Relaxed structures: P42/nmc ZrO2(100) on R-3c Cr2O3(01-12)

3 cells of ZrO2(100) on 2 of Cr2O3(01-12), with [001] along [2-1-10]; the film is strained by −0.5% and −5.0% in the plane and +1.3% along its normal. The learned potential PET-MAD placed the film on the substrate, for up to three pairs of terminations. DFT then relaxed up to 6 Å on each side of the interface, with the rest of the substrate held and the rest of the film rigid, and the same atoms of each slab alone.

The interface (40 Cr, 126 O and 33 Zr atoms), relaxed in r2SCAN+rVV10:
199
Lattice="4.943 0 0 0 10.7281 0 0 0 50.4" pbc="T T F"
O 1.731 1.158 6.668
O 0.745 3.84 6.668
O 1.731 6.522 6.668
O 0.745 9.204 6.668
Cr 0.157 0.255 7.086
Cr 2.318 2.937 7.087
Cr 0.157 5.619 7.086
Cr 2.318 8.301 7.087
O 3.984 1.758 7.644
O 3.434 4.441 7.644
O 3.984 7.122 7.644
O 3.434 9.805 7.644
Cr 2.506 0.574 8.458
Cr 4.911 3.255 8.457
Cr 2.506 5.938 8.458
Cr 4.911 8.619 8.457
O 1.702 2.498 8.9
O 0.773 5.18 8.9
O 1.702 7.862 8.9
O 0.773 10.544 8.9
O 3.235 0.728 10.238
O 4.181 3.41 10.238
O 3.235 6.092 10.238
O 4.181 8.774 10.238
Cr 2.47 2.636 10.633
Cr 0.002 5.317 10.632
Cr 2.47 8 10.633
Cr 0.002 10.681 10.632
O 0.951 1.416 11.391
O 1.52 4.098 11.391
O 0.951 6.78 11.391
O 1.52 9.462 11.391
Cr 2.471 0.296 12.094
Cr 0 2.978 12.094
Cr 2.471 5.66 12.094
Cr 0 8.342 12.094
O 3.232 2.116 12.506
O 4.183 4.798 12.506
O 3.232 7.48 12.506
O 4.183 10.162 12.506
O 1.711 0.311 13.9
O 0.76 2.993 13.9
O 1.711 5.675 13.9
O 0.76 8.357 13.9
Cr 2.471 2.131 14.312
Cr 0 4.813 14.312
Cr 2.471 7.495 14.312
Cr 0 10.177 14.312
O 3.992 1.011 15.015
O 3.422 3.693 15.015
O 3.992 6.375 15.015
O 3.422 9.057 15.015
Cr 0 2.573 15.719
Cr 2.471 5.255 15.719
Cr 0 7.938 15.719
Cr 2.471 10.62 15.719
O 1.711 1.712 16.13
O 0.76 4.394 16.13
O 1.711 7.076 16.13
O 0.76 9.758 16.13
O 4.183 2.588 17.525
O 3.232 5.27 17.525
O 4.183 7.952 17.525
O 3.232 10.634 17.525
Cr 2.471 1.727 17.936
Cr 0 4.409 17.936
Cr 2.471 7.091 17.936
Cr 0 9.773 17.936
O 0.956 0.601 18.643
O 1.516 3.288 18.629
O 0.946 5.976 18.625
O 1.52 8.65 18.641
Cr 4.938 2.156 19.338
Cr 2.475 4.858 19.288
Cr 4.939 7.543 19.346
Cr 2.477 10.204 19.357
O 4.162 3.978 19.727
O 3.225 6.683 19.745
O 3.231 1.29 19.762
O 4.191 9.353 19.793
O 1.664 4.887 21.036
O 0.749 2.17 21.137
O 0.73 7.531 21.155
O 1.723 10.179 21.169
Cr 4.937 3.985 21.509
Cr 2.444 1.261 21.561
Cr 2.465 6.709 21.559
Cr 0.001 9.334 21.64
O 3.402 2.854 22.186
O 3.973 5.524 22.197
O 3.984 0.208 22.372
O 3.431 8.216 22.391
Cr 2.429 4.389 22.678
Cr 4.89 1.875 23.021
Cr 0.028 7.017 22.999
Cr 2.468 9.822 23.057
O 0.743 3.71 23.327
O 1.707 6.08 23.269
O 1.625 0.927 23.351
O 0.838 8.773 23.402
O 4.512 1.95 24.92
O 4.864 6.673 24.969
O 2.622 9.846 24.994
Zr 1.247 4.914 25.308
Zr 1.313 0.984 25.425
O 2.163 3.02 25.433
Zr 1.245 8.32 25.491
O 2.387 6.532 25.639
O 0.186 10.056 25.705
O 4.776 4.609 26.703
Zr 3.62 2.833 26.893
O 2.517 0.928 27.108
Zr 3.716 6.46 27.146
O 0.041 8.094 27.244
O 2.506 8.44 27.236
O 0.055 1.308 27.327
O 2.359 4.688 27.257
Zr 3.89 10.052 27.287
O 2.866 2.786 28.916
O 0.281 10.029 28.946
Zr 1.399 1.153 29.026
O 0.314 6.36 29
O 2.81 6.545 29.016
Zr 1.406 8.233 29.037
Zr 1.434 4.647 29.097
O 2.751 10.07 29.127
O 0.383 2.962 29.177
O 0.006 1.104 30.859
O 2.466 1.103 30.858
Zr 3.89 2.891 30.858
O 0.006 4.68 30.859
O 2.466 4.679 30.858
Zr 3.89 6.467 30.858
O 0.006 8.256 30.859
O 2.466 8.255 30.858
Zr 3.89 10.043 30.858
Zr 1.427 1.098 32.68
O 0.365 2.886 32.681
O 2.847 2.884 32.681
Zr 1.427 4.674 32.68
O 0.365 6.462 32.681
O 2.847 6.46 32.681
Zr 1.427 8.25 32.68
O 0.365 10.038 32.681
O 2.847 10.036 32.681
O 0.006 1.104 34.504
O 2.466 1.103 34.502
Zr 3.89 2.891 34.502
O 0.006 4.68 34.504
O 2.466 4.679 34.502
Zr 3.89 6.467 34.502
O 0.006 8.256 34.504
O 2.466 8.255 34.502
Zr 3.89 10.043 34.502
Zr 1.427 1.098 36.325
O 0.365 2.886 36.325
O 2.847 2.884 36.325
Zr 1.427 4.674 36.325
O 0.365 6.462 36.325
O 2.847 6.46 36.325
Zr 1.427 8.25 36.325
O 0.365 10.038 36.325
O 2.847 10.036 36.325
O 0.006 1.104 38.147
O 2.466 1.103 38.146
Zr 3.89 2.891 38.146
O 0.006 4.68 38.147
O 2.466 4.679 38.146
Zr 3.89 6.467 38.146
O 0.006 8.256 38.147
O 2.466 8.255 38.146
Zr 3.89 10.043 38.146
Zr 1.395 1.101 39.886
O 0.381 2.89 39.921
Zr 1.395 4.678 39.886
O 0.381 6.466 39.921
Zr 1.395 8.254 39.886
O 0.381 10.042 39.921
O 2.862 2.891 39.985
O 2.862 6.467 39.985
O 2.862 10.043 39.985
O 2.402 1.102 41.777
O 4.871 1.102 41.805
O 2.402 4.678 41.777
O 4.871 4.678 41.805
O 2.402 8.254 41.777
O 4.871 8.254 41.805
Zr 3.709 2.89 41.983
Zr 3.709 6.466 41.983
Zr 3.709 10.042 41.983
Zr 1.216 1.103 43.392
Zr 1.216 4.679 43.392
Zr 1.216 8.255 43.392
O 2.499 2.891 43.63
O 2.499 6.467 43.63
O 2.499 10.043 43.63
O 0.097 2.889 43.686
O 0.097 6.465 43.686
O 0.097 10.041 43.686

The strained slab of P42/nmc ZrO2(100) alone (66 O and 33 Zr atoms), relaxed in r2SCAN+rVV10:
99
Lattice="4.943 0 0 0 10.7281 0 0 0 32" pbc="T T F"
O 0.088 2.863 6.825
O 0.088 6.439 6.825
O 0.088 10.015 6.825
O 2.495 2.863 6.872
O 2.495 6.439 6.872
O 2.495 10.015 6.872
Zr 1.218 1.075 7.103
Zr 1.218 4.651 7.103
Zr 1.218 8.227 7.103
Zr 3.714 2.863 8.514
Zr 3.714 6.439 8.514
Zr 3.714 10.015 8.514
O 2.417 1.075 8.713
O 4.884 1.075 8.702
O 2.417 4.651 8.713
O 4.885 4.651 8.702
O 2.417 8.227 8.713
O 4.884 8.227 8.702
O 2.862 2.863 10.513
O 2.862 6.439 10.513
O 2.862 10.015 10.513
Zr 1.399 1.075 10.604
O 0.378 2.863 10.579
Zr 1.399 4.651 10.603
O 0.378 6.439 10.579
Zr 1.399 8.227 10.604
O 0.378 10.015 10.579
O 0.008 1.076 12.357
O 2.468 1.075 12.356
Zr 3.892 2.864 12.355
O 0.008 4.652 12.357
O 2.468 4.652 12.356
Zr 3.892 6.44 12.355
O 0.008 8.228 12.357
O 2.468 8.227 12.356
Zr 3.892 10.016 12.355
Zr 1.428 1.071 14.178
O 0.367 2.858 14.178
O 2.849 2.856 14.178
Zr 1.428 4.647 14.178
O 0.367 6.434 14.178
O 2.849 6.432 14.178
Zr 1.428 8.223 14.178
O 0.367 10.01 14.178
O 2.849 10.008 14.178
O 0.008 1.076 16.001
O 2.468 1.075 16
Zr 3.892 2.864 16
O 0.008 4.652 16.001
O 2.468 4.652 16
Zr 3.892 6.44 16
O 0.008 8.228 16.001
O 2.468 8.227 16
Zr 3.892 10.016 16
Zr 1.428 1.071 17.822
O 0.367 2.858 17.822
O 2.849 2.856 17.822
Zr 1.428 4.647 17.822
O 0.367 6.434 17.822
O 2.849 6.432 17.822
Zr 1.428 8.223 17.822
O 0.367 10.01 17.822
O 2.849 10.008 17.822
O 0.008 1.076 19.645
O 2.468 1.075 19.644
Zr 3.892 2.864 19.644
O 0.008 4.652 19.645
O 2.468 4.652 19.644
Zr 3.892 6.44 19.644
O 0.008 8.228 19.645
O 2.468 8.227 19.644
Zr 3.892 10.016 19.644
Zr 1.397 1.074 21.383
O 0.383 2.862 21.418
Zr 1.397 4.65 21.383
O 0.383 6.438 21.418
Zr 1.397 8.226 21.383
O 0.383 10.014 21.418
O 2.864 2.864 21.482
O 2.864 6.44 21.482
O 2.864 10.016 21.482
O 2.404 1.075 23.274
O 4.873 1.074 23.302
O 2.404 4.651 23.274
O 4.873 4.65 23.302
O 2.404 8.227 23.274
O 4.873 8.226 23.302
Zr 3.71 2.862 23.48
Zr 3.71 6.438 23.48
Zr 3.71 10.014 23.48
Zr 1.217 1.075 24.889
Zr 1.217 4.651 24.889
Zr 1.217 8.227 24.889
O 2.501 2.864 25.127
O 2.501 6.44 25.127
O 2.501 10.015 25.127
O 0.099 2.862 25.183
O 0.099 6.438 25.183
O 0.099 10.014 25.183
